Relaxed point defects in La4Mg3In (Im-3m)

Each is one defect in a periodic cell, named by the atoms that it adds and removes. Nearby atoms may have rearranged, and its site needn't be the most stable one. Unless it was free, the lattice is the bulk crystal's, which may come from another functional.

One La vacancy (In6La23Mg18), relaxed in r2SCAN:
47
Lattice="-7.9387 0 7.9387 3.9694 -11.9081 3.9694 15.8775 -23.8162 15.8775" pbc="T T T"
La 2.009 -6.028 2.009
Mg 0.007 -4.035 3.97
In 4.07 -11.815 4.07
Mg 4.138 -8.127 4.138
La 5.942 -13.932 5.942
La 1.927 -9.944 5.917
La -1.989 -5.91 5.95
Mg 4.135 -11.71 7.759
Mg 7.77 -11.72 7.77
In 7.939 -15.877 7.939
In -0.046 -7.926 7.892
Mg -3.969 -4.035 7.946
La 9.936 -17.823 9.936
La 5.927 -13.859 9.865
La 1.98 -13.824 9.918
La -2.022 -9.944 9.866
La 1.985 -9.923 9.923
La 6.013 -17.896 9.95
Mg 8.119 -20.045 11.743
In 11.807 -19.939 11.807
Mg 3.969 -15.877 11.908
Mg 7.938 -15.812 11.901
Mg -0.18 -11.71 12.074
La 13.868 -25.727 13.868
La 13.893 -21.832 13.893
La 5.959 -17.931 13.898
La 9.894 -17.874 13.862
La 1.926 -13.859 13.866
La 9.961 -21.811 13.951
La 2.011 -17.896 13.951
Mg 15.877 -27.786 15.877
Mg 11.862 -23.868 15.909
In 7.985 -23.828 15.924
Mg 7.976 -19.84 15.915
Mg 3.962 -15.812 15.877
Mg 3.804 -20.045 16.058
La 5.923 -17.874 17.833
La 9.928 -25.845 17.866
La 13.924 -25.79 17.892
La 6.012 -21.811 17.899
La 9.923 -21.832 17.862
In 11.908 -27.786 19.847
Mg 7.971 -23.868 19.801
Mg 11.871 -23.823 19.809
Mg 15.846 -31.703 19.893
La 9.953 -25.79 21.862
Mg 11.954 -31.703 23.784

One Mg vacancy (In6La24Mg17), relaxed in r2SCAN:
47
Lattice="-7.9387 0 7.9387 3.9694 -11.9081 3.9694 15.8775 -23.8162 15.8775" pbc="T T T"
La 1.969 -5.926 2.003
In 3.962 -11.89 3.988
Mg 0 -3.964 3.969
La -1.969 -5.926 5.936
La 2.05 -9.868 5.999
La 5.876 -9.87 6.012
Mg 3.969 -12.011 7.939
Mg 0.03 -11.887 7.932
In -0.087 -7.939 7.942
Mg -3.969 -4 7.939
In 7.931 -15.895 7.957
La 5.954 -13.893 9.923
La -1.979 -9.954 9.93
La 2.063 -9.87 9.866
La 6.019 -17.918 9.969
La 9.846 -17.916 9.981
La 1.941 -13.884 9.967
Mg -3.966 -7.939 11.814
Mg 11.878 -23.795 11.915
Mg 3.999 -15.898 11.901
Mg 7.939 -15.775 11.908
Mg 0 -11.837 11.908
La 9.858 -21.776 13.848
La 6.032 -17.916 13.835
La 9.858 -17.918 13.848
La -1.941 -13.884 13.85
La 13.877 -21.86 13.911
La 1.99 -17.832 13.899
La 1.985 -13.893 13.893
Mg 15.848 -27.806 15.884
In 7.947 -23.798 15.859
Mg 11.908 -23.821 15.877
Mg 3.969 -19.847 15.877
Mg 3.969 -15.948 15.877
Mg 7.936 -19.847 15.971
La 9.939 -21.86 17.844
La 9.88 -25.81 17.905
La 13.893 -25.801 17.862
La 5.949 -21.862 17.856
Mg 15.877 -31.755 19.847
In 11.916 -27.803 19.828
Mg 7.939 -23.786 19.847
In 4.056 -19.847 19.844
La 9.918 -29.74 21.825
La 5.998 -25.81 21.788
La 9.923 -25.801 21.832
Mg 11.908 -31.755 23.816

One In vacancy (In5La24Mg18), relaxed in r2SCAN:
47
Lattice="-7.9387 0 7.9387 3.9694 -11.9081 3.9694 15.8775 -23.8162 15.8775" pbc="T T T"
La 1.985 -5.954 1.985
Mg 3.969 -7.867 3.969
Mg 0.001 -3.962 3.959
Mg -3.969 0 3.969
La 5.937 -13.882 5.937
La 2.012 -9.942 5.926
La 5.937 -9.934 5.937
La -1.985 -5.954 5.954
La 1.952 -5.961 5.986
In 7.939 -15.89 7.939
Mg 7.939 -11.908 7.939
In 0 -7.986 7.939
Mg -3.98 -3.962 7.939
Mg 3.972 -11.908 7.999
La 9.923 -17.862 9.923
La 1.988 -13.912 9.927
La 5.958 -13.918 9.92
La 1.988 -9.904 9.927
La -1.952 -5.961 9.891
La -2.012 -9.942 9.951
Mg 7.939 -19.854 11.897
In 11.908 -19.834 11.908
Mg 3.969 -15.87 11.908
Mg 7.949 -15.87 11.907
Mg 0.06 -11.908 11.91
In 3.969 -11.908 11.908
La 13.91 -25.79 13.91
La 9.927 -21.807 13.889
La 13.91 -21.842 13.91
La 5.954 -17.862 13.893
La 1.981 -13.918 13.896
Mg 15.877 -27.857 15.877
Mg 11.848 -23.816 15.875
Mg 3.959 -19.854 15.878
Mg 7.939 -19.854 15.877
Mg 3.969 -15.87 15.888
La 13.921 -25.783 17.834
La 13.861 -29.764 17.894
La 9.92 -25.82 17.859
La 5.951 -21.807 17.866
La 9.92 -21.812 17.859
Mg 15.888 -31.763 19.846
In 11.908 -27.738 19.847
Mg 7.936 -23.816 19.787
La 9.956 -29.764 21.799
La 9.896 -25.783 21.859
Mg 11.907 -31.763 23.827
